Relaxed structures from a DFT study of O on N's site in ScAl7N8 (Cm)

They can include metastable forms and reference structures, such as a clean host or a free molecule. Learned potentials proposed many of the starting structures, and made any amorphous part.

A periodic cell (Al28N31OSc4, charge -3), relaxed in r2SCAN:
64
Lattice="-5.0116 6.3218 5.4805 5.0116 6.3218 -5.4805 -5.0257 6.3218 -5.484" pbc="T T T"
O -1.352 13.253 -9.153
Al 0.067 11.039 -8.216
N -0.617 9.453 -7.472
Al -2.294 12.745 -7.51
Al -2.5 9.53 -7.359
Al -2.54 15.798 -7.354
N -0.367 12.543 -7.133
Al -0.042 6.336 -5.486
Al -5.013 9.328 -5.457
Sc -0.139 9.491 -5.48
N 1.944 9.536 -5.492
N -2.93 9.557 -5.52
Sc -4.969 12.592 -5.53
N -2.9 12.675 -5.541
Al -4.95 15.813 -5.467
N -2.996 15.8 -5.477
Sc -5.096 6.555 -5.345
Al 2.514 7.906 -4.601
Al -2.441 11.118 -4.564
Al -2.435 14.207 -4.56
N -0.697 7.798 -4.504
Al -2.675 7.9 -4.508
N -5.605 10.915 -4.529
N -5.563 14.288 -4.537
N -5.538 17.273 -4.521
N -0.573 11.171 -4.411
Al 0.059 4.79 -2.788
N 1.964 4.793 -2.762
Al -4.915 7.799 -2.848
Al -4.991 10.997 -2.776
Al -4.972 14.223 -2.767
N -3.04 4.715 -2.727
Al -0.083 7.913 -2.741
N 1.763 7.997 -2.711
N -3.083 11.063 -2.741
Al 0.043 11.101 -2.67
N -3.063 14.239 -2.747
N -2.967 7.928 -2.584
N -5.653 9.397 -2.024
N -0.497 3.228 -1.909
N -0.63 6.303 -1.944
N -5.562 12.622 -1.878
N -0.605 12.662 -1.908
Al -2.404 3.15 -1.797
Al -2.505 6.304 -1.794
Al -2.427 9.516 -1.786
N -0.542 9.526 -1.791
Al -7.476 12.653 -1.83
Al -2.487 12.666 -1.831
Sc -5.02 9.472 -0.054
N -3.143 12.623 -0.054
N -2.943 9.516 0.034
N -7.962 12.616 -0.038
Al -4.914 6.3 0.115
N -2.972 6.324 0.081
Al -2.464 4.707 0.95
Al -2.425 7.937 0.945
Al -7.491 11.09 0.926
N -5.609 11.146 0.94
Al -2.404 11.128 0.937
N -5.561 7.824 1.002
N -3.063 4.77 2.759
Al -4.98 7.911 2.781
N -3.06 7.912 2.752

A periodic cell (Al28N31OSc4, charge -3, atomic moments summing to 1 μB), relaxed in r2SCAN:
64
Lattice="-5.0116 6.3218 5.4805 5.0116 6.3218 -5.4805 -5.0257 6.3218 -5.484" pbc="T T T"
O -1.344 13.287 -9.175
Al 0.062 11.05 -8.234
N -0.597 9.458 -7.483
Al -2.298 12.74 -7.488
Al -2.472 9.528 -7.373
Al -2.545 15.803 -7.337
N -0.375 12.557 -7.131
Al -4.879 9.33 -5.504
Sc -0.147 9.502 -5.489
N 1.966 9.495 -5.472
N -2.839 9.598 -5.521
Sc -4.965 12.591 -5.532
N -2.894 12.683 -5.538
Al -4.958 15.811 -5.467
N -3.001 15.799 -5.468
Al -2.638 7.91 -4.558
Al -2.41 11.148 -4.551
N -0.667 7.803 -4.507
Al 2.405 7.871 -4.543
N -5.584 10.901 -4.55
Al -2.425 14.211 -4.547
N -5.563 14.279 -4.547
N -5.545 17.262 -4.524
N -0.546 11.182 -4.407
Al 0.047 4.789 -2.781
N 1.96 4.792 -2.759
Al -4.952 7.819 -2.831
Al -4.999 10.993 -2.787
Al -4.975 14.219 -2.775
N -3.051 4.717 -2.724
Al -0.089 7.915 -2.733
N 1.752 7.986 -2.681
N -3.095 11.055 -2.749
Al 0.039 11.106 -2.663
N -3.073 14.239 -2.744
N -3.007 7.924 -2.638
N -5.663 9.407 -2.008
N -0.524 3.246 -1.885
N -0.643 6.311 -1.948
N -5.564 12.617 -1.885
N -0.655 12.644 -1.924
Al -2.42 3.152 -1.795
Al -2.517 6.306 -1.812
Al -2.442 9.511 -1.806
N -0.556 9.52 -1.8
Al -7.483 12.661 -1.817
Al -2.518 12.655 -1.836
Sc -5.022 9.464 -0.037
N -2.946 9.501 0.016
N -7.938 12.613 -0.019
Al -5.075 12.642 -0.011
N -3.162 12.609 -0.046
Sc -0.105 0.265 0.092
Al -4.911 6.317 0.127
N -2.969 6.313 0.067
Al -2.447 4.692 0.947
Al -2.42 7.927 0.935
Al -7.499 11.088 0.934
Al -2.401 11.11 0.928
N -5.549 7.832 1.043
N -5.611 11.135 0.95
N -3.03 7.915 2.737
N -3.062 4.769 2.763
Al -4.95 7.907 2.862

A periodic cell (Al28N31OSc4, charge -2, atomic moments summing to 0.5 μB), relaxed in r2SCAN:
64
Lattice="-5.0116 6.3218 5.4805 5.0116 6.3218 -5.4805 -5.0257 6.3218 -5.484" pbc="T T T"
O -1.305 13.444 -9.281
Al 0.055 11.05 -8.228
N -0.593 9.461 -7.476
Al -2.469 9.528 -7.379
Al -2.336 12.725 -7.427
Al -2.544 15.796 -7.33
N -0.414 12.575 -7.176
Al -4.865 9.375 -5.5
N 2.021 9.436 -5.458
Sc -0.117 9.503 -5.49
N -2.852 9.575 -5.529
Sc -4.979 12.601 -5.521
N -2.904 12.671 -5.518
Al -4.967 15.823 -5.46
N -3.01 15.804 -5.464
Sc -5.049 6.548 -5.363
Al -2.413 11.129 -4.553
N -0.644 7.808 -4.504
Al 2.285 7.834 -4.48
Al -2.624 7.91 -4.538
N -5.58 10.899 -4.546
Al -2.437 14.213 -4.549
N -5.573 14.294 -4.535
N -5.559 17.296 -4.52
N -0.544 11.178 -4.422
Al 0.051 4.793 -2.781
N 1.967 4.8 -2.761
Al -4.945 7.839 -2.842
Al -4.99 10.999 -2.783
Al -4.966 14.224 -2.771
N -3.056 4.712 -2.719
Al -0.108 7.91 -2.709
N -3.082 11.057 -2.747
Al 0.042 11.107 -2.67
N -3.059 14.233 -2.739
N -2.999 7.925 -2.634
N 1.739 7.952 -2.634
N -5.659 9.413 -2.016
N -0.502 3.227 -1.895
N -0.65 6.302 -1.939
N -5.559 12.622 -1.888
N -0.621 12.664 -1.896
Al -2.409 3.148 -1.805
Al -2.518 6.302 -1.809
Al -2.44 9.512 -1.798
N -0.555 9.529 -1.793
Al -7.469 12.647 -1.841
Al -2.506 12.649 -1.835
Sc -5.025 9.47 -0.047
N -2.949 9.497 0.022
N -7.934 12.621 -0.034
Al -5.077 12.638 -0.019
N -3.158 12.61 -0.046
Al -4.924 6.314 0.092
N -2.982 6.298 0.062
Al -2.441 4.678 0.947
Al -2.433 7.918 0.939
Al -7.491 11.084 0.937
N -5.61 11.141 0.949
Al -2.42 11.101 0.924
N -5.562 7.823 1.007
N -3.054 7.91 2.75
N -3.061 4.755 2.756
Al -4.974 7.909 2.791

A periodic cell (Al28N31OSc4, atomic moments summing to 0.5 μB), relaxed in r2SCAN:
64
Lattice="-5.0116 6.3218 5.4805 5.0116 6.3218 -5.4805 -5.0257 6.3218 -5.484" pbc="T T T"
Al 0.022 11.046 -8.244
N -0.618 9.477 -7.454
Al -2.496 9.48 -7.353
Al -2.454 12.628 -7.296
N -0.532 12.628 -7.29
Al -2.521 15.8 -7.313
N 1.984 6.321 -5.472
Al -4.929 9.375 -5.54
N 2.053 9.448 -5.492
N -2.962 9.503 -5.482
Sc -0.037 9.491 -5.503
N -2.964 12.641 -5.48
Al -4.993 15.816 -5.46
N -3.036 15.796 -5.466
Al -2.456 7.88 -4.581
N -0.565 7.803 -4.503
Al 2.431 7.901 -4.51
N -5.579 10.858 -4.529
Al -2.449 11.088 -4.539
N -0.567 11.158 -4.491
Al -2.461 14.202 -4.54
N -5.592 14.303 -4.521
N -5.587 17.335 -4.521
O -5.769 7.971 -4.317
Al 0.028 4.778 -2.757
N -3.108 7.905 -2.765
Al -4.983 11.013 -2.759
Al -4.979 14.234 -2.761
N -3.088 4.725 -2.739
N 1.943 4.756 -2.741
Al -5.003 7.906 -2.655
Al 0.017 7.883 -2.726
N 1.92 7.879 -2.697
N -3.079 11.041 -2.735
Al 0.041 11.068 -2.737
N -3.075 14.229 -2.733
N -0.547 3.202 -1.874
Al -2.513 6.309 -1.86
N -0.633 6.326 -1.941
N -5.646 9.473 -1.921
Al -7.444 12.635 -1.851
N -5.527 12.627 -1.862
Al -2.509 12.634 -1.854
N -0.63 12.613 -1.944
Al -2.447 3.159 -1.843
Al -2.44 9.479 -1.843
N -0.526 9.477 -1.832
Sc 0.03 0.11 -0.042
Al -4.965 6.318 0.045
N -3.007 6.3 0.007
Sc -0.015 6.276 0
Sc -5.012 9.478 0.021
N -2.936 9.477 -0.016
N -7.936 12.619 -0.026
Al -4.99 12.635 -0.003
Al -2.443 4.684 0.929
Al -2.448 7.908 0.928
Al -2.438 11.049 0.928
Al -7.479 11.067 0.932
N -5.584 7.802 1.005
N -5.594 11.163 0.969
N -3.058 4.739 2.742
N -3.052 7.883 2.735
Al -4.967 7.885 2.793

A periodic cell (Al28N31OSc4, charge -2, atomic moments summing to 0.5 μB), relaxed in r2SCAN:
64
Lattice="-5.0116 6.3218 5.4805 5.0116 6.3218 -5.4805 -5.0257 6.3218 -5.484" pbc="T T T"
Al -0.035 11.042 -8.24
Al -2.459 9.438 -7.37
N -0.583 9.449 -7.419
Al -2.648 12.639 -7.364
N -0.577 12.659 -7.355
Sc -0.018 9.448 -5.464
N -3.01 9.478 -5.519
N 2.05 9.508 -5.529
N -2.883 12.643 -5.467
Al -0.093 12.638 -5.479
Al -4.966 15.78 -5.499
N -3.01 15.827 -5.477
Al 0.04 6.314 -5.416
Al 2.565 7.948 -4.607
N -5.615 8.034 -4.594
Al -2.481 11.071 -4.561
Al -2.476 14.214 -4.561
N -5.552 17.292 -4.554
Al -2.487 7.895 -4.545
N -5.616 11.001 -4.515
N -0.604 11.13 -4.508
N -5.576 14.295 -4.52
N -0.593 7.778 -4.429
N 2.112 4.642 -2.834
Al -5.133 7.975 -2.797
N -3.272 7.995 -2.839
N 2.033 7.983 -2.814
Al -4.979 11.065 -2.769
Al 0.043 11.087 -2.762
Al -4.966 14.223 -2.776
N -3.109 4.772 -2.731
N -3.074 11.043 -2.746
N -3.07 14.244 -2.747
Al 0.2 4.772 -2.628
Al 0.074 7.789 -2.638
N -0.62 12.637 -1.973
N -0.526 3.078 -1.883
Al -2.429 3.188 -1.864
Al -2.407 9.42 -1.881
Al -7.526 9.525 -1.867
N -5.66 9.543 -1.929
N -0.477 9.535 -1.861
Al -2.502 12.641 -1.879
Al -2.844 6.432 -1.826
Al -7.432 12.642 -1.847
N -5.519 12.649 -1.81
O -1.265 7.087 -1.653
Sc 0.011 6.295 -0.264
Al 0.04 3.233 -0.057
N -2.929 9.453 -0.059
N -3.179 6.307 0.047
Sc -5.009 9.51 0.001
N -7.94 12.643 -0.024
N -3.013 12.636 -0.012
Al -2.473 4.749 0.911
Al -2.433 7.881 0.885
Al -2.4 11.01 0.867
N -5.609 7.831 0.959
Al -7.458 11.095 0.963
N -5.573 11.169 1.069
N -3.064 4.784 2.732
Al -4.964 7.861 2.7
N -3.047 7.861 2.722
Sc -4.991 6.341 5.439

A periodic cell (Al56N63OSc8, charge +1), relaxed in r2SCAN:
128
Lattice="-10.0372 -6.3218 -0.0035 10.0372 -6.3218 0.0035 0.0141 -6.3218 10.9645" pbc="T T T"
N -2.958 -9.478 0.003
Al 0.033 -9.479 0.029
N 1.991 -9.479 0.016
Al -4.982 -6.322 0.015
N -3.036 -6.322 0.018
Sc -0.001 -6.322 0.001
N 2.072 -6.322 0.005
Al 5.06 -6.322 0.037
N 7.012 -6.322 0.026
N -2.958 -3.166 0.003
Al 0.034 -3.164 0.029
N 1.991 -3.165 0.016
Al 2.541 -11.076 0.931
Al -2.465 -11.045 0.946
Al -7.496 -7.889 0.927
Al -2.464 -7.913 0.943
Al 2.558 -7.886 0.948
Al 2.559 -4.757 0.948
Al -2.464 -4.731 0.943
N -0.579 -10.965 0.99
N -0.585 -7.994 0.996
Al 7.572 -7.921 0.95
N -5.61 -7.796 0.994
N 4.444 -7.814 0.995
N -5.61 -4.847 0.994
N 4.444 -4.83 0.995
N -0.585 -4.649 0.996
N -0.579 -1.678 0.99
Al -4.978 -11.084 2.749
Al 0.026 -11.037 2.746
Al -4.977 -7.934 2.708
Al -4.977 -4.71 2.708
Al 0.026 -1.607 2.745
N -3.071 -11.073 2.762
N 1.954 -11.049 2.755
N -8.083 -7.917 2.752
N -3.098 -7.872 2.77
Al 0.041 -7.919 2.751
N 1.948 -7.916 2.761
Al 5.059 -7.882 2.753
N 6.966 -7.893 2.766
N -3.098 -4.772 2.77
Al 0.04 -4.724 2.75
N 1.948 -4.728 2.761
N -0.622 -9.478 3.548
O -5.678 -6.322 3.481
N -0.622 -3.166 3.548
Al 2.418 -12.644 3.626
Al 2.519 -6.322 3.648
N 4.403 -6.322 3.552
Al -2.428 -12.644 3.662
N -0.498 -12.644 3.662
Al -7.46 -9.491 3.663
N -5.539 -9.46 3.669
Al -2.503 -9.483 3.65
Al 2.577 -9.475 3.666
N 4.498 -9.506 3.672
Al 7.534 -9.483 3.654
Al -2.414 -6.322 3.669
N -0.513 -6.322 3.669
Sc -5.009 -12.644 5.484
N -2.935 -12.643 5.484
Al 0.044 -12.643 5.514
N 2.031 -12.644 5.481
Sc 5.004 -12.644 5.463
N -7.96 -9.482 5.482
Al -4.964 -9.484 5.519
N -3.02 -9.482 5.502
Sc 0.001 -9.478 5.485
N 2.077 -9.484 5.485
Al 5.073 -9.481 5.523
N 7.017 -9.483 5.506
N -2.98 -6.322 5.479
Al 0.05 -6.322 5.52
N 1.998 -6.322 5.502
Sc 0.001 -3.165 5.485
Al -2.449 -14.207 6.432
Al 2.562 -14.247 6.434
Al -7.473 -11.05 6.428
Al -2.449 -11.079 6.432
Al 7.575 -11.077 6.438
Al 2.562 -11.041 6.434
Al -2.462 -7.888 6.434
Al 2.564 -7.915 6.432
N -0.562 -14.128 6.471
N -0.562 -11.158 6.471
N -5.589 -10.964 6.468
N 4.455 -10.992 6.462
N -5.581 -7.973 6.459
N 4.448 -8.001 6.471
N -0.582 -7.804 6.472
N -0.581 -4.839 6.472
Al -4.974 -14.244 8.228
N -3.067 -14.238 8.24
Al 0.043 -14.204 8.234
N 1.955 -14.206 8.237
Al -10 -11.082 8.23
N -8.09 -11.077 8.235
Al 0.044 -11.083 8.234
N 1.955 -11.082 8.237
Al 5.064 -11.051 8.238
Al -4.975 -11.043 8.228
N -3.067 -11.049 8.24
N 6.967 -11.049 8.246
Al -4.973 -7.914 8.234
N -3.07 -7.917 8.242
Al 0.037 -7.883 8.233
N 1.947 -7.889 8.238
N -0.613 -12.643 9.031
N -5.636 -9.478 9.019
N 4.401 -9.487 9.022
N -0.619 -6.321 9.03
Al -2.425 -15.803 9.141
N -0.507 -15.802 9.147
Al 2.516 -15.805 9.12
Al -7.449 -12.644 9.132
N -5.529 -12.643 9.142
Al -2.496 -12.644 9.123
Al 2.594 -12.644 9.146
Al 7.537 -12.644 9.131
Al -2.425 -9.484 9.141
N -0.508 -9.485 9.147
Al 2.515 -9.483 9.12
N 4.511 -12.644 9.153
N -7.96 -12.644 10.958
Sc 10.039 -12.643 10.966
Sc -5.014 -9.482 10.952
Sc 5.023 -9.483 10.955

A periodic cell (Al56N63OSc8, charge -1), relaxed in r2SCAN:
128
Lattice="-10.0372 -6.3218 -0.0035 10.0372 -6.3218 0.0035 0.0141 -6.3218 10.9645" pbc="T T T"
N -2.972 -9.472 0.001
Al 0.041 -9.484 0.038
N 2 -9.501 0.037
N -7.972 -6.314 0.002
N -3.022 -6.31 0.02
Al 5.042 -6.32 0.009
N 6.994 -6.305 0.003
Sc -5.038 -3.192 0.026
Al 0.05 -3.146 0.003
Sc 4.988 -3.149 0.008
Al -4.977 -6.314 0.081
Al -2.475 -11.04 0.939
Al -7.508 -7.888 0.943
Al 7.545 -7.907 0.921
Al 2.537 -4.758 0.946
Al -2.41 -4.686 0.893
N -0.53 -4.637 0.946
N -0.62 -1.67 0.948
Al 2.58 -11.1 0.994
N -0.589 -10.968 0.991
N -0.592 -8 0.992
Al -2.475 -7.91 0.955
Al 2.557 -7.893 0.953
N -5.622 -7.798 1.031
N 4.443 -7.808 0.977
N 4.427 -4.839 0.975
N -5.577 -4.856 1.094
N -3.075 -11.079 2.745
N -8.221 -7.977 2.684
Al 5.054 -7.868 2.739
N 6.967 -7.854 2.745
Al 5.051 -4.792 2.735
Al 0.003 -4.718 2.742
N -2.911 -4.628 2.665
Al -0.035 -1.616 2.711
N 1.938 -11.091 2.792
Al 0.019 -11.039 2.753
Al -5.017 -7.929 2.787
N -3.102 -7.893 2.76
Al 0.008 -7.907 2.758
N 1.923 -7.927 2.756
N 1.923 -4.733 2.752
Al -4.805 -4.746 2.861
N -0.64 -9.482 3.547
N 4.379 -6.33 3.536
Al -7.448 -9.47 3.64
Al -2.527 -9.478 3.643
Al 7.563 -9.431 3.639
Al 2.496 -6.322 3.634
Al -2.553 -6.249 3.641
N -0.612 -3.146 3.564
Al 2.285 -12.753 3.685
Al -2.441 -12.627 3.653
N -0.523 -12.644 3.665
N -5.524 -9.583 3.651
Al 2.596 -9.494 3.66
N 4.499 -9.415 3.656
N -0.561 -6.313 3.651
O -6.142 -7.071 3.857
Sc -5.011 -6.255 5.321
Sc 0.019 -15.785 5.484
N -2.955 -12.636 5.477
Al -0.021 -12.637 5.544
N 1.891 -12.633 5.547
N -7.948 -9.468 5.475
Al -5.003 -9.474 5.508
N -3.039 -9.476 5.497
Sc -0.011 -9.477 5.48
N 2.063 -9.479 5.482
Al 5.049 -9.493 5.49
N 7.006 -9.471 5.492
N -2.925 -6.31 5.506
Al 0.006 -6.312 5.492
N 1.98 -6.316 5.493
Sc 5.003 -6.319 5.471
Al -2.483 -14.209 6.431
Al 2.596 -14.216 6.413
Al -2.487 -11.063 6.429
Al 2.539 -11.053 6.425
Al 7.579 -11.068 6.424
Al -7.482 -11.042 6.422
Al -2.475 -7.872 6.421
Al 2.553 -7.911 6.422
N -0.609 -14.134 6.487
N -0.612 -11.138 6.482
N -5.599 -10.976 6.485
N 4.42 -10.98 6.456
N -5.565 -7.969 6.465
N 4.44 -7.993 6.475
N -0.579 -7.804 6.466
N -0.569 -4.815 6.47
Al -4.988 -14.236 8.234
N -3.082 -14.231 8.244
Al 0.04 -14.203 8.231
N 1.95 -14.214 8.238
Al -9.997 -11.072 8.225
N -8.089 -11.073 8.24
Al 0.03 -11.074 8.23
N 1.938 -11.074 8.241
Al -4.987 -11.041 8.243
N -3.08 -11.045 8.242
Al 5.051 -11.048 8.208
N 6.964 -11.034 8.237
Al -4.977 -7.914 8.213
N -3.067 -7.907 8.235
Al 0.036 -7.872 8.22
N 1.948 -7.878 8.239
N -0.622 -12.64 9.026
N -5.633 -9.477 9.044
N 4.402 -9.484 9.026
N -0.619 -6.311 9.024
Al -2.438 -15.797 9.144
Al 2.524 -15.803 9.132
Al -7.444 -12.636 9.146
Al -2.507 -12.639 9.124
Al 2.591 -12.644 9.133
N 4.503 -12.637 9.135
Al 7.531 -12.633 9.113
Al -2.436 -9.467 9.124
N -0.514 -9.471 9.13
Al 2.52 -9.48 9.112
N -0.513 -15.799 9.155
N -5.527 -12.64 9.176
N -2.953 -9.467 10.93
Sc 0.017 -12.656 10.957
N 2.086 -12.655 10.959
Sc 10.043 -12.635 10.962
N 2.012 -9.478 10.962

A periodic cell (Al56N63OSc8, charge -2, atomic moments summing to 0.5 μB), relaxed in r2SCAN:
128
Lattice="-10.0372 -6.3218 -0.0035 10.0372 -6.3218 0.0035 0.0141 -6.3218 10.9645" pbc="T T T"
Al 0.044 -9.481 0.027
N 1.994 -9.483 0.024
Sc 4.993 -9.509 0.038
Sc -5.048 -9.448 0.041
N -3.029 -6.32 0.029
Sc 0.003 -6.315 0.002
N 2.07 -6.311 0.005
Al 5.037 -6.317 0.014
Al 0.039 -3.147 0.021
N 1.992 -3.146 0.006
Al -4.99 -6.32 0.095
Al -2.473 -11.049 0.931
Al -2.453 -7.927 0.947
Al 7.535 -7.912 0.928
Al -2.445 -4.704 0.94
N -0.638 -1.668 0.95
Al 2.55 -11.087 0.97
N -0.591 -10.966 0.976
N -0.569 -7.997 0.979
Al -7.515 -7.868 0.955
Al 2.546 -7.88 0.96
N 4.433 -7.802 0.982
N 4.436 -4.837 0.977
Al 2.545 -4.737 0.971
N -0.558 -4.633 0.975
N -5.628 -7.783 1.085
N -5.614 -4.847 1.058
N -3.052 -11.112 2.733
Al 0.006 -11.046 2.748
N -8.253 -7.906 2.662
N -3.031 -7.944 2.73
Al 5.046 -7.878 2.745
N 6.955 -7.871 2.747
Al 5.077 -4.82 2.733
N -3.015 -4.68 2.712
Al -0.047 -1.601 2.718
N 1.905 -11.059 2.754
Al 0.007 -7.91 2.76
N 1.925 -7.914 2.764
Al 0.028 -4.701 2.76
N 1.946 -4.675 2.775
Al -4.964 -7.862 2.869
Al -4.95 -4.82 2.864
N -0.632 -9.49 3.55
N 4.379 -6.342 3.535
Al -2.525 -9.508 3.638
Al 7.519 -9.463 3.643
Al -2.573 -6.306 3.643
Al 2.497 -6.291 3.633
N -0.649 -3.144 3.558
Al 2.398 -12.676 3.693
Al -2.446 -12.647 3.657
N -0.546 -12.639 3.673
N -5.424 -9.643 3.664
Al 2.599 -9.505 3.666
N 4.504 -9.413 3.664
Al -7.339 -9.314 3.671
N -0.557 -6.308 3.651
O -6.304 -7.457 4.023
Sc -5.093 -6.302 5.286
N -2.965 -12.641 5.484
Al -0.01 -12.635 5.537
Sc -10.01 -9.461 5.464
N -7.944 -9.46 5.484
Al -4.977 -9.482 5.516
N -3.013 -9.484 5.508
Sc -0.021 -9.478 5.484
N 2.055 -9.47 5.487
Al 5.028 -9.491 5.505
N 6.986 -9.473 5.5
N -2.953 -6.309 5.499
Al 0.004 -6.306 5.491
N 1.981 -6.306 5.496
Sc 4.995 -6.316 5.471
N 1.89 -12.617 5.56
Al -2.486 -14.215 6.429
Al 2.608 -14.209 6.404
Al -2.483 -11.071 6.437
Al 7.557 -11.076 6.417
Al -7.477 -11.029 6.417
Al 2.56 -11.046 6.414
Al -2.487 -7.864 6.419
Al 2.545 -7.904 6.423
N -0.61 -14.136 6.482
N -0.611 -11.144 6.49
N -5.594 -10.979 6.5
N 4.435 -10.973 6.481
N -5.552 -7.987 6.503
N 4.431 -7.984 6.488
N -0.585 -7.795 6.469
N -0.58 -4.808 6.463
Al -4.99 -14.238 8.243
N -3.082 -14.232 8.247
Al 0.043 -14.2 8.226
N 1.951 -14.203 8.24
Al -10.001 -11.069 8.216
N -8.09 -11.067 8.235
Al 0.037 -11.075 8.232
N 1.943 -11.065 8.244
Al 5.054 -11.047 8.221
N 6.967 -11.038 8.242
Al -4.97 -7.913 8.233
N -3.061 -7.913 8.248
Al 0.032 -7.873 8.222
N 1.944 -7.878 8.241
Al -4.987 -11.045 8.254
N -3.08 -11.049 8.253
N -0.621 -12.64 9.032
N -0.619 -6.308 9.021
Al -2.439 -15.801 9.14
N -0.515 -15.797 9.146
Al 2.525 -15.794 9.126
Al -7.448 -12.633 9.14
Al -2.508 -12.641 9.134
Al 2.591 -12.635 9.138
N 4.503 -12.638 9.148
Al 7.533 -12.635 9.116
N -5.631 -9.481 9.055
Al -2.436 -9.475 9.139
N -0.515 -9.474 9.14
Al 2.522 -9.477 9.123
N 4.406 -9.479 9.053
N -5.53 -12.645 9.184
N -7.968 -12.63 10.949
N -2.959 -9.483 10.949
N -2.955 -15.802 10.958
N 7.003 -12.636 10.966
Sc 10.038 -12.641 10.962

A periodic cell (Al28N31OSc4, charge -1), relaxed in r2SCAN:
64
Lattice="-5.0116 6.3218 5.4805 5.0116 6.3218 -5.4805 -5.0257 6.3218 -5.484" pbc="T T T"
Al -0.068 11.022 -8.229
N -0.6 9.429 -7.41
Al -2.472 9.437 -7.339
Al -2.656 12.615 -7.324
N -0.567 12.644 -7.309
Sc -5.001 6.329 -5.487
N -2.929 6.321 -5.481
N 2.003 6.319 -5.474
Al -4.964 9.508 -5.475
N -3.008 9.478 -5.476
Sc -0.003 9.459 -5.465
N 2.068 9.503 -5.497
Al -4.958 15.779 -5.474
N -3.005 15.815 -5.463
Al 0.046 6.319 -5.438
N -2.886 12.65 -5.412
Al -0.06 12.647 -5.437
Al 2.572 7.94 -4.568
N -5.57 17.275 -4.551
Al -2.469 7.885 -4.518
N -5.596 8.018 -4.537
N -5.592 11.008 -4.522
Al -2.458 11.074 -4.526
N -0.584 11.131 -4.476
Al -2.454 14.218 -4.523
N -5.581 14.273 -4.532
N -0.577 7.783 -4.449
N 2.096 4.633 -2.813
N -3.188 7.954 -2.76
N 2.027 7.969 -2.778
Al -4.969 11.063 -2.754
Al -4.962 14.217 -2.762
N -3.166 4.717 -2.736
Al 0.168 4.89 -2.662
Al 0.091 7.758 -2.692
Al -5.085 7.947 -2.745
N -3.062 11.045 -2.718
Al 0.04 11.058 -2.725
N -3.057 14.25 -2.716
O -1.1 6.428 -1.937
N -5.634 9.53 -1.923
Al -2.493 12.647 -1.851
N -0.608 12.645 -1.94
Al -2.437 3.198 -1.838
N -0.506 3.219 -1.827
Al -2.846 6.345 -1.833
N -0.507 9.426 -1.832
Al -7.505 9.509 -1.847
Al -2.442 9.451 -1.847
Al -7.44 12.637 -1.825
N -5.523 12.641 -1.819
Sc 0.026 6.296 -0.184
N -3.121 6.319 0.046
Sc -5.016 9.52 0.024
N -2.941 9.455 -0.03
Al -2.466 4.744 0.937
Al -2.456 7.896 0.93
Al -2.415 11.013 0.89
N -5.589 7.842 1.005
Al -7.471 11.091 0.98
N -5.577 11.193 1.066
N -3.064 4.766 2.758
Al -4.966 7.911 2.755
N -3.057 7.863 2.754

A periodic cell (Al28N31OSc4, charge -1), relaxed in r2SCAN:
64
Lattice="-5.0116 6.3218 5.4805 5.0116 6.3218 -5.4805 -5.0257 6.3218 -5.484" pbc="T T T"
Al -0.04 11.052 -8.203
N -0.608 9.449 -7.399
Al -2.479 9.431 -7.318
Al -2.623 12.643 -7.342
N -0.626 12.644 -7.306
Sc -5.008 6.322 -5.482
N -2.938 6.322 -5.471
N 1.988 6.322 -5.451
Al -4.978 9.501 -5.453
N -3.03 9.472 -5.461
Sc -0.019 9.476 -5.464
N 2.055 9.504 -5.496
Al -4.978 15.786 -5.453
N -3.03 15.815 -5.461
Al 0.033 6.322 -5.427
N -2.991 12.644 -5.444
Al -0.085 12.644 -5.446
Al 2.586 7.953 -4.569
Al -2.485 7.88 -4.496
N -5.582 8.005 -4.52
N -5.62 10.988 -4.494
Al -2.506 11.09 -4.534
N -0.626 11.134 -4.473
Al -2.506 14.198 -4.534
N -5.62 14.299 -4.494
N -5.582 17.282 -4.519
N -0.594 7.795 -4.444
N 2.058 4.608 -2.794
Al 0.15 4.708 -2.753
Al 0.149 7.935 -2.753
N 2.057 8.035 -2.794
N -3.148 4.736 -2.723
Al -5.052 7.914 -2.723
N -3.149 7.908 -2.723
N -3.076 11.041 -2.71
Al -4.977 11.06 -2.74
Al 0.024 11.085 -2.728
Al -4.977 14.227 -2.74
N -3.076 14.246 -2.71
O 0.487 6.321 -2.078
N -5.62 9.516 -1.918
N -0.633 12.644 -1.927
Al -2.447 3.206 -1.832
N -0.512 3.178 -1.819
Al -2.447 9.438 -1.832
Al -7.491 9.534 -1.837
N -0.512 9.466 -1.819
Al -7.451 12.644 -1.814
N -5.533 12.644 -1.801
Al -2.516 12.644 -1.838
Al -2.561 6.323 -1.729
Sc -0.157 6.322 -0.133
Sc -5.03 9.49 0.016
N -2.957 9.462 -0.016
N -3.192 6.322 0.119
Al -2.495 4.746 0.949
Al -2.495 7.898 0.949
Al -2.425 11.012 0.911
N -5.637 7.831 1.007
Al -7.496 11.086 0.985
N -5.605 11.17 1.037
N -3.079 4.778 2.776
Al -4.987 7.88 2.753
N -3.079 7.866 2.776
